Relaxed structures from a DFT study of MoCp(CO)2(NO) adsorbed on Mo(110) precovered with 4.6 H per nm²

They can include metastable forms and reference structures, such as a clean host or a free molecule. Learned potentials proposed many of the starting structures, and made any amorphous part.

A slab (C7H13Mo101NO3), relaxed in rev-vdW-DF2 with the first 50 atoms held:
125
Lattice="13.6343 0 0 -4.5448 12.8545 0 0 0 25" pbc="T T F"
Mo 0 0 6
Mo 2.727 0 6
Mo 5.454 0 6
Mo 8.181 0 6
Mo 10.907 0 6
Mo -0.909 2.571 6
Mo 1.818 2.571 6
Mo 4.545 2.571 6
Mo 7.272 2.571 6
Mo 9.998 2.571 6
Mo -1.818 5.142 6
Mo 0.909 5.142 6
Mo 3.636 5.142 6
Mo 6.363 5.142 6
Mo 9.089 5.142 6
Mo -2.727 7.713 6
Mo 0 7.713 6
Mo 2.727 7.713 6
Mo 5.454 7.713 6
Mo 8.181 7.713 6
Mo -3.636 10.284 6
Mo -0.909 10.284 6
Mo 1.818 10.284 6
Mo 4.545 10.284 6
Mo 7.272 10.284 6
Mo 0.909 1.286 8.226
Mo 3.636 1.286 8.226
Mo 6.363 1.286 8.226
Mo 9.089 1.286 8.226
Mo 11.816 1.286 8.226
Mo 0 3.856 8.226
Mo 2.727 3.856 8.226
Mo 5.454 3.856 8.226
Mo 8.181 3.856 8.226
Mo 10.907 3.856 8.226
Mo -0.909 6.427 8.226
Mo 1.818 6.427 8.226
Mo 4.545 6.427 8.226
Mo 7.272 6.427 8.226
Mo 9.999 6.427 8.226
Mo -1.818 8.998 8.226
Mo 0.909 8.998 8.226
Mo 3.636 8.998 8.226
Mo 6.363 8.998 8.226
Mo 9.089 8.998 8.226
Mo -2.727 11.569 8.226
Mo 0 11.569 8.226
Mo 2.727 11.569 8.226
Mo 5.454 11.569 8.226
Mo 8.181 11.569 8.226
Mo 5.485 0.034 10.419
Mo 8.183 0.017 10.436
Mo 7.29 2.597 10.413
Mo 6.366 5.143 10.447
Mo -0.022 7.702 10.447
Mo 8.179 7.712 10.449
Mo 10.888 7.692 10.412
Mo -0.926 10.244 10.429
Mo 2.724 0.006 10.486
Mo 10.914 0.003 10.461
Mo 1.827 2.55 10.464
Mo -0.893 2.558 10.455
Mo 4.555 2.569 10.463
Mo 10.02 2.577 10.463
Mo 0.906 5.141 10.457
Mo 9.093 5.145 10.454
Mo 11.813 5.137 10.453
Mo 3.637 5.151 10.452
Mo 2.696 7.725 10.466
Mo 5.442 7.729 10.459
Mo -3.623 10.272 10.453
Mo 1.804 10.286 10.528
Mo 4.516 10.31 10.457
Mo 7.269 10.284 10.45
Mo -4.524 12.844 10.464
Mo -0.05 11.617 12.542
Mo 0.944 1.284 12.625
Mo 6.412 1.326 12.594
Mo 9.064 1.306 12.593
Mo 11.846 1.272 12.633
Mo 0.018 3.836 12.602
Mo 2.779 3.829 12.605
Mo 10.929 3.836 12.65
Mo 5.515 3.914 12.578
Mo 8.183 3.888 12.588
Mo -0.936 6.433 12.573
Mo 1.791 6.437 12.628
Mo 4.525 6.415 12.625
Mo 10.004 6.393 12.596
Mo -1.883 8.918 12.589
Mo 9.042 8.944 12.572
Mo 6.349 9.027 12.588
Mo 5.446 11.605 12.602
Mo 8.209 11.551 12.595
Mo 7.266 6.441 12.66
Mo 3.712 8.956 12.663
Mo -2.789 11.529 12.717
Mo 3.682 1.373 12.752
Mo 0.892 8.983 12.78
Mo 2.745 11.621 12.774
H 10.559 2.18 13.732
H 9.623 4.772 13.731
H 0.349 5.511 13.688
H 3.07 5.513 13.725
H 6.926 12.443 13.718
H 2.212 0.378 13.762
H 5.828 5.573 13.77
H 7.596 8.093 13.754
N -0.506 10.146 13.963
C 1.134 12.669 14.087
C 2.56 9.832 14.319
O -1.947 10.139 14.277
O 5.268 1.082 14.371
O 3.524 9.099 14.764
Mo 1.014 10.901 15.027
H -0.709 12.626 16.838
H 6.498 0.212 16.929
C 0.059 11.864 16.944
H -1.119 9.959 16.96
C -0.154 10.457 17.017
C 1.468 12.095 16.985
C 1.116 9.817 17.113
H 3.194 10.66 17.115
C 2.12 10.832 17.088
H 1.296 8.746 17.157

A slab (C7H13Mo101NO3), relaxed in rev-vdW-DF2 with the first 50 atoms held:
125
Lattice="13.6343 0 0 -4.5448 12.8545 0 0 0 25" pbc="T T F"
Mo 0 0 6
Mo 2.727 0 6
Mo 5.454 0 6
Mo 8.181 0 6
Mo 10.907 0 6
Mo -0.909 2.571 6
Mo 1.818 2.571 6
Mo 4.545 2.571 6
Mo 7.272 2.571 6
Mo 9.998 2.571 6
Mo -1.818 5.142 6
Mo 0.909 5.142 6
Mo 3.636 5.142 6
Mo 6.363 5.142 6
Mo 9.089 5.142 6
Mo -2.727 7.713 6
Mo 0 7.713 6
Mo 2.727 7.713 6
Mo 5.454 7.713 6
Mo 8.181 7.713 6
Mo -3.636 10.284 6
Mo -0.909 10.284 6
Mo 1.818 10.284 6
Mo 4.545 10.284 6
Mo 7.272 10.284 6
Mo 0.909 1.286 8.226
Mo 3.636 1.286 8.226
Mo 6.363 1.286 8.226
Mo 9.089 1.286 8.226
Mo 11.816 1.286 8.226
Mo 0 3.856 8.226
Mo 2.727 3.856 8.226
Mo 5.454 3.856 8.226
Mo 8.181 3.856 8.226
Mo 10.907 3.856 8.226
Mo -0.909 6.427 8.226
Mo 1.818 6.427 8.226
Mo 4.545 6.427 8.226
Mo 7.272 6.427 8.226
Mo 9.999 6.427 8.226
Mo -1.818 8.998 8.226
Mo 0.909 8.998 8.226
Mo 3.636 8.998 8.226
Mo 6.363 8.998 8.226
Mo 9.089 8.998 8.226
Mo -2.727 11.569 8.226
Mo 0 11.569 8.226
Mo 2.727 11.569 8.226
Mo 5.454 11.569 8.226
Mo 8.181 11.569 8.226
Mo 5.485 0.03 10.422
Mo 8.186 0.021 10.438
Mo 7.294 2.593 10.417
Mo 10.007 2.58 10.447
Mo 3.636 5.147 10.448
Mo -0.013 7.701 10.438
Mo 10.895 7.681 10.412
Mo -0.928 10.243 10.428
Mo 7.266 10.281 10.445
Mo 0.017 -0.001 10.453
Mo 2.719 0.004 10.48
Mo 1.835 2.563 10.475
Mo 4.564 2.566 10.455
Mo 12.727 2.557 10.456
Mo 0.912 5.141 10.455
Mo 6.362 5.148 10.457
Mo 9.088 5.137 10.457
Mo 11.815 5.125 10.455
Mo 2.693 7.732 10.457
Mo 5.434 7.723 10.458
Mo 8.174 7.707 10.453
Mo -3.63 10.274 10.461
Mo 1.804 10.29 10.527
Mo 4.522 10.313 10.47
Mo 6.366 12.849 10.453
Mo -0.064 11.607 12.545
Mo 0.955 1.249 12.612
Mo 6.381 1.337 12.592
Mo 9.071 1.299 12.586
Mo 11.855 1.266 12.6
Mo 2.745 3.844 12.606
Mo 8.226 3.831 12.594
Mo 10.947 3.838 12.61
Mo 5.47 3.921 12.568
Mo -0.941 6.44 12.577
Mo 1.762 6.429 12.597
Mo 4.53 6.436 12.586
Mo 10.027 6.375 12.6
Mo -1.867 8.909 12.592
Mo 9.06 8.93 12.561
Mo 6.373 9.015 12.627
Mo 5.456 11.592 12.596
Mo 8.195 11.564 12.614
Mo 3.665 1.357 12.742
Mo 0.032 3.858 12.654
Mo 7.292 6.422 12.682
Mo 3.711 8.935 12.674
Mo -2.8 11.508 12.722
Mo 0.905 8.985 12.785
Mo 2.721 11.618 12.802
H 12.224 2.945 13.747
H 8.604 5.487 13.738
H 5.813 5.564 13.745
H 6.732 10.709 13.723
H 2.206 0.364 13.767
H 1.483 4.756 13.75
H 7.608 8.09 13.772
H 4.231 12.494 13.781
N -0.534 10.137 13.966
C 1.1 12.655 14.091
C 2.532 9.816 14.323
O -1.976 10.127 14.283
O 5.255 1.073 14.373
O 3.528 9.126 14.767
Mo 0.981 10.882 15.034
H 6.431 0.219 16.921
H -0.766 12.573 16.851
H -1.115 9.896 16.985
C -0.161 10.417 17.032
C 0.019 11.828 16.953
C 1.423 12.091 16.983
C 1.123 9.806 17.121
H 3.182 10.697 17.103
C 2.105 10.843 17.086
H 1.328 8.74 17.168

A slab (C7H13Mo101NO3), relaxed in rev-vdW-DF2 with the first 50 atoms held:
125
Lattice="13.6343 0 0 -4.5448 12.8545 0 0 0 25" pbc="T T F"
Mo 0 0 6
Mo 2.727 0 6
Mo 5.454 0 6
Mo 8.181 0 6
Mo 10.907 0 6
Mo -0.909 2.571 6
Mo 1.818 2.571 6
Mo 4.545 2.571 6
Mo 7.272 2.571 6
Mo 9.998 2.571 6
Mo -1.818 5.142 6
Mo 0.909 5.142 6
Mo 3.636 5.142 6
Mo 6.363 5.142 6
Mo 9.089 5.142 6
Mo -2.727 7.713 6
Mo 0 7.713 6
Mo 2.727 7.713 6
Mo 5.454 7.713 6
Mo 8.181 7.713 6
Mo -3.636 10.284 6
Mo -0.909 10.284 6
Mo 1.818 10.284 6
Mo 4.545 10.284 6
Mo 7.272 10.284 6
Mo 0.909 1.286 8.226
Mo 3.636 1.286 8.226
Mo 6.363 1.286 8.226
Mo 9.089 1.286 8.226
Mo 11.816 1.286 8.226
Mo 0 3.856 8.226
Mo 2.727 3.856 8.226
Mo 5.454 3.856 8.226
Mo 8.181 3.856 8.226
Mo 10.907 3.856 8.226
Mo -0.909 6.427 8.226
Mo 1.818 6.427 8.226
Mo 4.545 6.427 8.226
Mo 7.272 6.427 8.226
Mo 9.999 6.427 8.226
Mo -1.818 8.998 8.226
Mo 0.909 8.998 8.226
Mo 3.636 8.998 8.226
Mo 6.363 8.998 8.226
Mo 9.089 8.998 8.226
Mo -2.727 11.569 8.226
Mo 0 11.569 8.226
Mo 2.727 11.569 8.226
Mo 5.454 11.569 8.226
Mo 8.181 11.569 8.226
Mo 1.833 2.575 10.443
Mo 10.016 2.61 10.421
Mo 0.919 5.136 10.445
Mo -1.797 5.17 10.418
Mo 9.109 5.151 10.441
Mo -2.719 7.719 10.449
Mo 2.724 7.712 10.447
Mo 5.456 7.706 10.446
Mo -0.915 10.278 10.447
Mo 1.792 10.252 10.425
Mo 7.268 10.29 10.442
Mo 0.909 12.833 10.447
Mo 3.607 12.825 10.422
Mo 2.721 0.003 10.461
Mo 13.617 0.014 10.464
Mo 4.569 2.539 10.47
Mo 7.289 2.557 10.529
Mo 12.717 2.575 10.464
Mo 3.651 5.122 10.454
Mo 6.396 5.126 10.465
Mo -0.003 7.717 10.457
Mo 8.181 7.723 10.464
Mo 4.548 10.28 10.466
Mo 9.985 10.293 10.467
Mo 6.37 12.847 10.479
Mo 9.174 1.21 12.552
Mo 0.934 1.27 12.623
Mo 3.603 1.292 12.592
Mo 2.744 3.839 12.604
Mo 0.065 3.902 12.575
Mo 10.963 3.895 12.595
Mo -0.909 6.442 12.565
Mo 1.816 6.422 12.643
Mo 4.609 6.417 12.605
Mo 7.294 6.43 12.579
Mo 10.044 6.419 12.622
Mo 3.622 8.91 12.602
Mo -1.803 8.994 12.649
Mo 0.898 8.973 12.601
Mo 6.363 9.005 12.627
Mo 9.039 9.033 12.602
Mo 0.044 11.533 12.617
Mo 2.707 11.483 12.577
Mo -2.747 11.586 12.593
Mo 8.156 11.595 12.64
Mo 11.873 1.336 12.707
Mo 5.388 3.915 12.686
Mo 5.463 11.478 12.683
Mo 6.387 1.275 12.804
Mo 8.242 3.836 12.798
H 4.876 0.366 13.746
H 4.934 8.071 13.736
H 10.361 8.12 13.709
H -1.466 10.661 13.72
H 13.139 0.359 13.79
H 1.499 4.766 13.766
H 8.563 5.563 13.758
H 2.156 8.079 13.751
N 7.96 0.293 13.981
C 9.773 2.673 14.103
C 6.625 3.084 14.322
O 3.882 11.787 14.278
O 11.099 2.747 14.375
O 5.632 3.773 14.777
Mo 8.148 1.975 15.042
H 10.211 0.717 16.874
H 10.038 3.412 16.922
C 7.971 0.771 17.047
C 9.295 1.295 16.969
C 9.201 2.72 16.988
H 3.16 12.571 17.009
C 7.061 1.864 17.124
C 7.822 3.072 17.084
H 7.412 4.079 17.092
H 5.976 1.8 17.163

A slab (C7H13Mo101NO3), relaxed in rev-vdW-DF2 with the first 50 atoms held:
125
Lattice="13.6343 0 0 -4.5448 12.8545 0 0 0 25" pbc="T T F"
Mo 0 0 6
Mo 2.727 0 6
Mo 5.454 0 6
Mo 8.181 0 6
Mo 10.907 0 6
Mo -0.909 2.571 6
Mo 1.818 2.571 6
Mo 4.545 2.571 6
Mo 7.272 2.571 6
Mo 9.998 2.571 6
Mo -1.818 5.142 6
Mo 0.909 5.142 6
Mo 3.636 5.142 6
Mo 6.363 5.142 6
Mo 9.089 5.142 6
Mo -2.727 7.713 6
Mo 0 7.713 6
Mo 2.727 7.713 6
Mo 5.454 7.713 6
Mo 8.181 7.713 6
Mo -3.636 10.284 6
Mo -0.909 10.284 6
Mo 1.818 10.284 6
Mo 4.545 10.284 6
Mo 7.272 10.284 6
Mo 0.909 1.286 8.226
Mo 3.636 1.286 8.226
Mo 6.363 1.286 8.226
Mo 9.089 1.286 8.226
Mo 11.816 1.286 8.226
Mo 0 3.856 8.226
Mo 2.727 3.856 8.226
Mo 5.454 3.856 8.226
Mo 8.181 3.856 8.226
Mo 10.907 3.856 8.226
Mo -0.909 6.427 8.226
Mo 1.818 6.427 8.226
Mo 4.545 6.427 8.226
Mo 7.272 6.427 8.226
Mo 9.999 6.427 8.226
Mo -1.818 8.998 8.226
Mo 0.909 8.998 8.226
Mo 3.636 8.998 8.226
Mo 6.363 8.998 8.226
Mo 9.089 8.998 8.226
Mo -2.727 11.569 8.226
Mo 0 11.569 8.226
Mo 2.727 11.569 8.226
Mo 5.454 11.569 8.226
Mo 8.181 11.569 8.226
Mo 5.485 0.03 10.42
Mo 8.186 0.017 10.441
Mo 7.298 2.597 10.417
Mo 3.638 5.149 10.45
Mo 6.369 5.146 10.449
Mo -0.014 7.703 10.443
Mo 8.176 7.714 10.445
Mo 10.885 7.687 10.42
Mo -0.925 10.242 10.425
Mo -3.624 10.273 10.447
Mo 2.726 0.001 10.481
Mo 10.901 0.003 10.451
Mo 1.828 2.549 10.468
Mo -0.898 2.565 10.456
Mo 4.558 2.565 10.459
Mo 10.018 2.567 10.453
Mo -1.817 5.136 10.455
Mo 9.094 5.143 10.454
Mo 0.908 5.151 10.453
Mo 2.699 7.724 10.466
Mo 5.441 7.73 10.458
Mo 1.803 10.284 10.529
Mo 4.515 10.31 10.458
Mo 7.269 10.288 10.456
Mo -4.526 12.847 10.473
Mo -0.051 11.604 12.543
Mo 0.966 1.265 12.643
Mo 6.406 1.32 12.598
Mo 9.072 1.309 12.575
Mo 11.829 1.301 12.641
Mo 0.031 3.825 12.628
Mo 2.787 3.825 12.6
Mo 5.523 3.906 12.57
Mo 8.208 3.858 12.575
Mo 10.904 3.859 12.624
Mo -0.919 6.431 12.614
Mo 1.791 6.424 12.621
Mo 4.535 6.408 12.618
Mo 9.985 6.407 12.581
Mo -1.878 8.94 12.584
Mo 9.051 8.947 12.576
Mo 6.355 9.017 12.586
Mo 8.21 11.55 12.59
Mo 5.439 11.624 12.601
Mo 3.681 1.362 12.749
Mo 7.3 6.412 12.657
Mo 3.717 8.951 12.66
Mo -2.794 11.532 12.723
Mo 0.894 8.971 12.776
Mo 2.747 11.615 12.782
H 0.356 5.508 13.716
H 3.079 5.509 13.716
H 11.26 5.526 13.72
H 7.609 8.093 13.746
H 6.906 12.463 13.712
H 2.229 0.364 13.781
H -0.346 2.177 13.751
H 5.835 5.556 13.762
N -0.504 10.134 13.967
C 1.135 12.659 14.089
C 2.566 9.829 14.317
O -1.944 10.139 14.287
O 5.261 1.072 14.366
O 3.525 9.092 14.763
Mo 1.015 10.89 15.027
H 6.115 0.328 16.931
H -0.973 12.272 16.858
H -0.897 9.574 16.975
C -0.035 10.237 17.023
C -0.078 11.661 16.955
C 1.266 12.14 16.987
H 1.699 8.813 17.144
C 1.328 9.835 17.109
C 2.135 11.012 17.083
H 3.221 11.037 17.102
